Relaxed structures: I4/mmm MoSi2(001) on Ia-3 La2O3(110)

9 cells of MoSi2(001) on 1 of La2O3(110), with [130] along [1-1-1]; the film is strained by +2.3% and −3.5% in the plane and +0.7% along its normal. The learned potential PET-MAD placed the film on the substrate, for up to three pairs of terminations. DFT then relaxed up to 6 Å on each side of the interface, with the rest of the substrate held and the rest of the film rigid, and the same atoms of each slab alone.

The strained slab of I4/mmm MoSi2(001) alone (27 Mo and 54 Si atoms), relaxed in r2SCAN+rVV10:
81
Lattice="9.8162 0 0 -3.2721 9.2548 0 0 0 24" pbc="T T F"
Si 1.721 1.018 6.888
Si 4.629 2.046 6.888
Si 7.538 3.074 6.888
Si 0.63 4.103 6.888
Si 3.539 5.131 6.888
Si 6.447 6.159 6.888
Si -0.461 7.188 6.888
Si 2.448 8.216 6.888
Si 5.356 9.244 6.888
Mo 6.629 1.018 8.108
Mo -0.279 2.046 8.108
Mo 2.629 3.074 8.108
Mo 5.538 4.103 8.108
Mo -1.37 5.131 8.108
Mo 1.539 6.159 8.108
Mo 4.447 7.188 8.108
Mo -2.461 8.216 8.108
Mo 0.448 9.244 8.108
Si 1.72 1.018 9.388
Si 4.629 2.046 9.388
Si 7.537 3.074 9.388
Si 0.63 4.103 9.388
Si 3.538 5.131 9.388
Si 6.447 6.159 9.388
Si -0.461 7.187 9.388
Si 2.447 8.216 9.388
Si 5.356 9.244 9.388
Si 6.627 1.017 10.696
Si -0.281 2.046 10.696
Si 2.628 3.074 10.696
Si 5.536 4.102 10.696
Si -1.372 5.13 10.696
Si 1.537 6.159 10.696
Si 4.446 7.187 10.696
Si -2.462 8.215 10.696
Si 0.446 9.244 10.696
Mo 1.719 1.017 12.002
Mo 4.627 2.045 12.002
Mo 7.536 3.074 12.002
Mo 0.628 4.102 12.002
Mo 3.537 5.13 12.002
Mo 6.445 6.159 12.002
Mo -0.463 7.187 12.002
Mo 2.446 8.215 12.002
Mo 5.354 9.244 12.002
Si 6.626 1.017 13.28
Si -0.282 2.045 13.28
Si 2.627 3.073 13.28
Si 5.535 4.102 13.28
Si -1.373 5.13 13.28
Si 1.536 6.158 13.28
Si 4.444 7.187 13.28
Si -2.463 8.215 13.28
Si 0.445 9.243 13.28
Si 1.72 1.016 14.588
Si 4.629 2.044 14.588
Si 7.537 3.073 14.588
Si 0.629 4.101 14.588
Si 3.538 5.129 14.588
Si 6.446 6.158 14.588
Si -0.461 7.186 14.588
Si 2.447 8.214 14.588
Si 5.356 9.242 14.588
Mo 6.628 1.016 15.838
Mo -0.28 2.044 15.838
Mo 2.629 3.072 15.838
Mo 5.537 4.101 15.838
Mo -1.37 5.129 15.838
Mo 1.538 6.157 15.838
Mo 4.447 7.186 15.838
Mo -2.461 8.214 15.838
Mo 0.448 9.242 15.838
Si 1.722 1.015 17.096
Si 4.631 2.043 17.096
Si 7.539 3.072 17.096
Si 0.632 4.1 17.096
Si 3.54 5.128 17.096
Si 6.449 6.157 17.096
Si -0.459 7.185 17.096
Si 2.45 8.213 17.096
Si 5.358 9.242 17.096

The interface (40 La, 27 Mo, 60 O and 54 Si atoms), relaxed in r2SCAN+rVV10:
181
Lattice="9.8162 0 0 -3.2721 9.2548 0 0 0 44.8" pbc="T T F"
La 4.711 0.272 7.12
O 4.1 2.507 7.132
O 0.89 4.561 7.063
O 7.115 6.402 7.264
La 4.948 6.988 7.325
O 2.652 7.501 7.343
La 1.665 2.4 7.351
La -1.365 4.477 7.51
O -0.659 2.122 7.601
O 2.568 0.045 7.675
La 1.816 5.771 8.84
O 4.325 5.663 9.047
O 5.628 8.332 9.007
O 5.627 0.937 9.093
La -1.796 7.83 9.13
La 4.753 3.272 9.227
O 7.13 3.611 9.322
O -0.551 5.779 9.324
La 8.031 1.32 9.438
O 2.262 3.368 9.372
O -0.788 9.168 10.922
O 2.236 6.903 10.987
La 4.723 7.082 11.019
O -0.532 2.456 11.145
La 4.898 0.006 11.224
La -1.616 4.638 11.225
O 7.094 6.813 11.275
La 1.826 2.185 11.435
O 4.312 2.358 11.434
O 7.343 0.053 11.517
O 7.095 3.458 13.047
La -1.45 7.966 12.976
O -0.551 5.642 13.136
O 4.314 5.945 13.062
La 8.367 1.421 13.204
La 1.822 6.048 13.204
O 2.231 3.675 13.272
O 0.895 8.362 13.347
O 0.895 0.901 13.362
La 4.722 3.602 13.433
O 4.167 9.246 14.908
La 7.994 4.759 14.98
O -2.488 7.166 14.997
O 4.056 2.019 15.118
La 1.636 2.314 15.208
La 4.908 6.941 15.208
O -0.784 2.609 15.298
O 2.488 6.716 15.419
La 1.822 9.123 15.436
O 5.649 4.636 15.508
La 8.367 1.025 16.983
O 1.041 0.953 17.144
O 2.377 3.726 17.054
O -0.895 5.52 17.069
La 4.722 3.207 17.212
La -1.823 7.834 17.212
O 0.551 8.241 17.28
O 5.993 1.169 17.369
La 1.45 5.916 17.44
O 5.503 7.937 17.355
O 5.76 4.558 18.915
O 8.775 2.271 19.005
La 1.45 2.446 18.987
O 2.721 7.071 19.126
La 4.908 0 19.215
La -1.636 4.627 19.215
O 3.823 2.184 19.305
La 5.095 6.809 19.444
O -2.231 6.984 19.426
O 0.784 4.697 19.516
La 5.103 3.347 21.047
O 1.039 1.364 21.127
O 0.539 8.146 21.107
O 5.974 1.024 21.205
La 8.358 1.439 21.242
La 1.805 6.057 21.197
O 5.508 8.333 21.186
O 7.49 3.821 21.335
O 4.115 5.525 21.308
La -1.863 8.258 21.441
La 4.657 0.132 23.026
O 3.919 2.442 22.964
O 0.871 4.695 23.025
O 7.311 6.71 23.193
La 4.834 6.976 23.184
La 1.575 2.323 23.267
O 2.414 7.312 23.256
O -0.714 2.252 23.36
La -1.556 4.54 23.431
O 2.321 0.021 23.531
O 6.66 3.125 24.185
O 5.607 8.796 24.409
O 4 5.33 24.549
La 1.777 5.759 24.911
La 4.629 3.291 25.116
La 7.91 1.424 25.237
La -2.139 8.1 25.154
O 5.686 0.49 25.696
O 2.221 3.338 25.721
O -0.574 6.288 25.775
Si 5.633 0.347 27.356
Si 2.383 3.295 27.394
Si -0.616 3.358 27.446
Si 2.73 0.251 27.467
Si -0.568 6.281 27.453
Si 5.903 6.354 27.497
Si 9.267 0.104 27.673
Si 6.085 3.222 27.652
Si 2.682 6.383 27.652
Mo 0.997 1.717 28.807
Mo 4.238 1.822 28.835
Mo 4.288 4.809 28.839
Mo 7.574 4.838 28.845
Mo 1.013 7.928 28.842
Mo 4.278 7.92 28.807
Mo 7.56 1.704 28.884
Mo 1.002 4.835 28.859
Mo -2.198 7.866 28.861
Si 2.653 0.207 30.069
Si 5.902 0.212 30.091
Si 9.212 0.169 30.129
Si -0.621 3.274 30.078
Si 2.611 3.295 30.112
Si 5.938 3.277 30.121
Si -0.606 6.368 30.129
Si 2.648 6.367 30.108
Si 5.919 6.379 30.079
Si 1.017 1.743 31.423
Si 4.281 1.74 31.427
Si 7.561 1.739 31.428
Si 1.008 4.826 31.433
Si 4.293 4.827 31.421
Si 7.566 4.83 31.428
Si -2.244 7.908 31.423
Si 1.018 7.927 31.421
Si 4.285 7.914 31.422
Mo 2.653 0.201 32.739
Mo 5.925 0.201 32.739
Mo 9.197 0.201 32.739
Mo -0.619 3.286 32.739
Mo 2.653 3.286 32.739
Mo 5.925 3.286 32.739
Mo -0.619 6.371 32.739
Mo 2.653 6.371 32.739
Mo 5.925 6.371 32.739
Si 1.017 1.742 34.018
Si 4.289 1.742 34.018
Si 7.561 1.742 34.018
Si 1.017 4.827 34.018
Si 4.289 4.827 34.018
Si 7.561 4.827 34.018
Si -2.255 7.912 34.018
Si 1.017 7.912 34.018
Si 4.289 7.912 34.018
Si 2.651 0.202 35.326
Si 5.923 0.202 35.326
Si 9.196 0.202 35.326
Si -0.621 3.287 35.326
Si 2.651 3.287 35.326
Si 5.923 3.287 35.326
Si -0.621 6.372 35.326
Si 2.651 6.372 35.326
Si 5.923 6.372 35.326
Mo 1.015 1.744 36.575
Mo 4.287 1.744 36.575
Mo 7.559 1.744 36.575
Mo 1.015 4.829 36.575
Mo 4.287 4.829 36.575
Mo 7.559 4.829 36.575
Mo -2.257 7.914 36.575
Mo 1.015 7.914 36.575
Mo 4.287 7.914 36.575
Si 2.65 0.204 37.834
Si 5.922 0.204 37.834
Si 9.194 0.204 37.834
Si -0.622 3.289 37.834
Si 2.65 3.289 37.834
Si 5.922 3.289 37.834
Si -0.622 6.374 37.834
Si 2.65 6.374 37.834
Si 5.922 6.374 37.834
